Relaxed structures from a DFT study of interstitial H in TiO2 (I41/amd)

They can include metastable forms, forms that only their symmetry keeps from distorting, and reference structures, such as a clean host or a free molecule. Many lattices were held, and may come from another functional. Learned potentials proposed many of the starting structures, and made any amorphous part.

A supercell with the defect (1 H, 48 O and 24 Ti atoms, charge +1), relaxed in r2SCAN:
73
Lattice="0 0 -9.5809 7.5551 -7.5551 0 -9.4438 -1.8888 4.7904" pbc="T T T"
Ti 3.781 -4.724 -8.407
Ti -0.007 -0.936 -8.382
O -1.888 -0.936 -7.966
O 1.871 -4.765 -7.93
O 3.809 -4.737 -6.383
O -0.002 -1.034 -6.393
O -3.786 -0.899 -6.391
O -0.001 -4.404 -6.311
H 0.007 -3.436 -6.19
Ti 1.887 -8.512 -5.992
Ti 2.03 -4.761 -5.965
Ti -2.033 -4.744 -5.962
Ti -1.901 -0.941 -5.984
O -1.806 -6.593 -5.591
O 1.8 -6.597 -5.592
O 5.7 -6.612 -5.578
O -5.664 -2.833 -5.577
O -1.951 -2.827 -5.571
O 1.928 -2.834 -5.571
O -1.893 -8.492 -4.006
O 1.907 -8.493 -4.013
O -5.691 -4.722 -3.992
O -1.925 -4.725 -3.993
O 1.944 -4.73 -3.99
O -1.877 -0.943 -3.993
Ti -1.88 -6.604 -3.593
Ti 1.888 -6.612 -3.583
Ti 5.669 -6.609 -3.588
Ti -5.668 -2.823 -3.589
Ti -1.903 -2.823 -3.591
Ti 1.894 -2.833 -3.6
O -3.777 -6.62 -3.187
O 0.006 -6.612 -3.175
O 3.784 -6.63 -3.18
O -0.002 -2.862 -3.196
O -7.557 -2.812 -3.181
O -3.784 -2.837 -3.175
O -1.876 -6.587 -1.608
O 1.89 -6.615 -1.603
O 5.672 -6.567 -1.597
O -5.667 -2.815 -1.6
O -1.892 -2.828 -1.604
O 1.874 -2.815 -1.605
Ti -3.718 -6.622 -1.195
Ti 0.028 -6.647 -1.198
Ti 3.796 -6.621 -1.198
Ti -7.548 -2.843 -1.201
Ti -3.785 -2.828 -1.194
Ti -0.025 -2.806 -1.208
O -0.031 -8.504 -0.792
O -3.783 -4.722 -0.781
O -0.003 -4.721 -0.776
O 3.745 -4.72 -0.779
O -3.773 -0.942 -0.787
O -0.019 -0.938 -0.795
O -3.769 -6.612 0.784
O 0.016 -6.617 0.8
O 3.783 -6.612 0.786
O -7.558 -2.836 0.788
O -3.749 -2.836 0.796
O 0.004 -2.826 0.783
Ti 0 -4.731 1.118
Ti -0.003 -8.517 1.206
Ti -3.781 -4.722 1.173
Ti -3.779 -0.939 1.201
O -1.887 -8.502 1.612
O 1.891 -8.519 1.602
O -1.871 -4.764 1.649
O -5.663 -4.714 1.617
O 0.001 -8.525 3.181
O -3.81 -4.741 3.202
Ti -1.878 -8.5 3.59
Ti -5.729 -4.717 3.603

A supercell with the defect (1 H, 48 O and 24 Ti atoms, charge +1), relaxed in HSE06:
73
Lattice="0 0 -9.5809 7.5551 -7.5551 0 -9.4438 -1.8888 4.7904" pbc="T T T"
Ti 3.783 -4.724 -8.409
Ti -0.005 -0.934 -8.379
O -1.889 -0.935 -7.958
O 1.872 -4.761 -7.924
O 3.808 -4.725 -6.391
O -0.001 -1.012 -6.404
O -3.784 -0.917 -6.401
O -0.001 -4.431 -6.315
H 0.007 -3.468 -6.176
Ti 1.888 -8.514 -5.992
Ti 2.038 -4.764 -5.965
Ti -2.042 -4.744 -5.962
Ti -1.902 -0.941 -5.985
O -1.835 -6.593 -5.581
O 1.831 -6.597 -5.583
O 5.69 -6.611 -5.569
O -5.675 -2.832 -5.568
O -1.929 -2.827 -5.562
O 1.912 -2.832 -5.562
O -1.888 -8.492 -4.017
O 1.901 -8.493 -4.02
O -5.688 -4.722 -4.005
O -1.928 -4.724 -4.001
O 1.941 -4.729 -4.001
O -1.881 -0.942 -4.005
Ti -1.882 -6.603 -3.594
Ti 1.887 -6.61 -3.583
Ti 5.667 -6.61 -3.588
Ti -5.668 -2.823 -3.59
Ti -1.9 -2.822 -3.592
Ti 1.895 -2.831 -3.601
O -3.777 -6.622 -3.176
O 0.005 -6.608 -3.168
O 3.783 -6.627 -3.169
O -0.002 -2.856 -3.184
O -7.556 -2.818 -3.17
O -3.783 -2.833 -3.167
O -1.877 -6.595 -1.617
O 1.888 -6.61 -1.613
O 5.67 -6.58 -1.607
O -5.666 -2.824 -1.61
O -1.89 -2.823 -1.613
O 1.876 -2.822 -1.613
Ti -3.714 -6.624 -1.194
Ti 0.029 -6.649 -1.199
Ti 3.797 -6.622 -1.198
Ti -7.547 -2.842 -1.201
Ti -3.785 -2.827 -1.195
Ti -0.027 -2.801 -1.206
O -0.02 -8.501 -0.784
O -3.774 -4.721 -0.771
O -0.006 -4.72 -0.764
O 3.755 -4.72 -0.77
O -3.778 -0.943 -0.778
O -0.01 -0.938 -0.787
O -3.768 -6.612 0.776
O 0.012 -6.615 0.788
O 3.782 -6.612 0.778
O -7.555 -2.834 0.781
O -3.755 -2.835 0.785
O 0.001 -2.824 0.775
Ti 0 -4.731 1.115
Ti -0.002 -8.515 1.206
Ti -3.781 -4.721 1.171
Ti -3.78 -0.939 1.201
O -1.888 -8.505 1.62
O 1.891 -8.515 1.614
O -5.664 -4.717 1.624
O -1.872 -4.759 1.657
O 0 -8.507 3.172
O -3.81 -4.727 3.193
Ti -1.879 -8.5 3.589
Ti -5.734 -4.717 3.602

A supercell with the defect (1 H, 48 O and 24 Ti atoms, charge +1), relaxed in PBEsol:
73
Lattice="0 0 -9.5809 7.5551 -7.5551 0 -9.4438 -1.8888 4.7904" pbc="T T T"
Ti 3.778 -4.724 -8.405
Ti -0.007 -0.936 -8.384
O -1.888 -0.939 -7.966
O 1.871 -4.772 -7.93
O 3.808 -4.726 -6.384
O -0.003 -1.033 -6.394
O -3.786 -0.902 -6.392
O -0.002 -4.395 -6.321
H 0.01 -3.413 -6.192
Ti 1.889 -8.514 -5.992
Ti 2.028 -4.763 -5.964
Ti -2.031 -4.743 -5.96
Ti -1.9 -0.942 -5.985
O -1.813 -6.593 -5.589
O 1.801 -6.597 -5.59
O 5.693 -6.612 -5.578
O -5.673 -2.833 -5.575
O -1.946 -2.826 -5.57
O 1.916 -2.834 -5.57
O -1.893 -8.493 -4.007
O 1.914 -8.494 -4.014
O -5.688 -4.722 -3.993
O -1.919 -4.725 -3.993
O 1.943 -4.731 -3.991
O -1.875 -0.943 -3.995
Ti -1.884 -6.605 -3.592
Ti 1.887 -6.611 -3.583
Ti 5.667 -6.609 -3.588
Ti -5.669 -2.823 -3.589
Ti -1.901 -2.822 -3.59
Ti 1.894 -2.833 -3.599
O -3.777 -6.623 -3.185
O 0.006 -6.619 -3.175
O 3.784 -6.632 -3.179
O -0.001 -2.863 -3.194
O -7.557 -2.813 -3.18
O -3.784 -2.841 -3.174
O -1.876 -6.586 -1.609
O 1.89 -6.609 -1.603
O 5.672 -6.568 -1.598
O -5.668 -2.817 -1.601
O -1.892 -2.821 -1.604
O 1.873 -2.814 -1.606
Ti -3.716 -6.623 -1.194
Ti 0.03 -6.648 -1.2
Ti 3.799 -6.622 -1.197
Ti -7.548 -2.844 -1.202
Ti -3.785 -2.83 -1.194
Ti -0.026 -2.808 -1.207
O -0.034 -8.504 -0.791
O -3.784 -4.721 -0.779
O -0.009 -4.721 -0.778
O 3.745 -4.72 -0.778
O -3.781 -0.943 -0.786
O -0.018 -0.938 -0.794
O -3.765 -6.613 0.784
O 0.019 -6.618 0.798
O 3.788 -6.612 0.786
O -7.55 -2.837 0.788
O -3.746 -2.837 0.795
O 0.007 -2.827 0.782
Ti -0.002 -4.734 1.118
Ti -0.003 -8.517 1.205
Ti -3.779 -4.722 1.175
Ti -3.78 -0.939 1.2
O -1.887 -8.507 1.612
O 1.891 -8.521 1.603
O -5.662 -4.723 1.619
O -1.871 -4.771 1.651
O 0 -8.515 3.18
O -3.81 -4.728 3.202
Ti -1.876 -8.501 3.589
Ti -5.73 -4.719 3.603

A supercell with the defect (1 H, 48 O and 24 Ti atoms, charge +1), relaxed in RPBE:
73
Lattice="0 0 -9.5809 7.5551 -7.5551 0 -9.4438 -1.8888 4.7904" pbc="T T T"
Ti 3.775 -4.724 -8.405
Ti -0.009 -0.939 -8.387
O -1.888 -0.937 -7.97
O 1.867 -4.77 -7.934
O 3.807 -4.774 -6.371
O -0.003 -1.088 -6.382
O -3.788 -0.857 -6.381
O -0.002 -4.353 -6.304
H 0.008 -3.377 -6.218
Ti 1.89 -8.51 -5.994
Ti 2.023 -4.765 -5.963
Ti -2.026 -4.745 -5.963
Ti -1.901 -0.944 -5.982
O -1.757 -6.591 -5.601
O 1.747 -6.595 -5.601
O 5.734 -6.614 -5.589
O -5.633 -2.834 -5.587
O -2.004 -2.826 -5.579
O 1.974 -2.836 -5.579
O -1.904 -8.491 -3.992
O 1.917 -8.493 -4.009
O -5.701 -4.721 -3.975
O -1.919 -4.726 -3.985
O 1.949 -4.734 -3.974
O -1.868 -0.944 -3.978
Ti -1.88 -6.601 -3.591
Ti 1.884 -6.614 -3.581
Ti 5.671 -6.606 -3.588
Ti -5.668 -2.821 -3.589
Ti -1.905 -2.825 -3.592
Ti 1.897 -2.834 -3.6
O -3.779 -6.614 -3.201
O 0.007 -6.621 -3.179
O 3.786 -6.637 -3.193
O -0.001 -2.871 -3.212
O -7.56 -2.801 -3.194
O -3.785 -2.844 -3.179
O -1.877 -6.56 -1.599
O 1.89 -6.631 -1.591
O 5.674 -6.537 -1.585
O -5.668 -2.787 -1.59
O -1.893 -2.842 -1.594
O 1.873 -2.795 -1.595
Ti 0.03 -6.653 -1.196
Ti -3.718 -6.623 -1.198
Ti 3.801 -6.62 -1.2
Ti -7.549 -2.848 -1.203
Ti -3.786 -2.83 -1.192
Ti -0.026 -2.808 -1.211
O -0.065 -8.508 -0.803
O -3.809 -4.722 -0.791
O 0.009 -4.723 -0.789
O 3.72 -4.719 -0.786
O -3.755 -0.942 -0.796
O -0.04 -0.937 -0.806
O -3.774 -6.613 0.79
O 0.024 -6.622 0.814
O 3.785 -6.612 0.794
O -7.566 -2.839 0.795
O -3.737 -2.838 0.812
O 0.008 -2.827 0.786
Ti 0 -4.733 1.113
Ti -0.005 -8.522 1.207
Ti -3.781 -4.723 1.175
Ti -3.778 -0.936 1.201
O -1.887 -8.496 1.607
O 1.892 -8.529 1.587
O -1.868 -4.772 1.638
O -5.66 -4.709 1.614
O 0.002 -8.557 3.19
O -3.808 -4.778 3.214
Ti -1.875 -8.495 3.593
Ti -5.728 -4.716 3.605
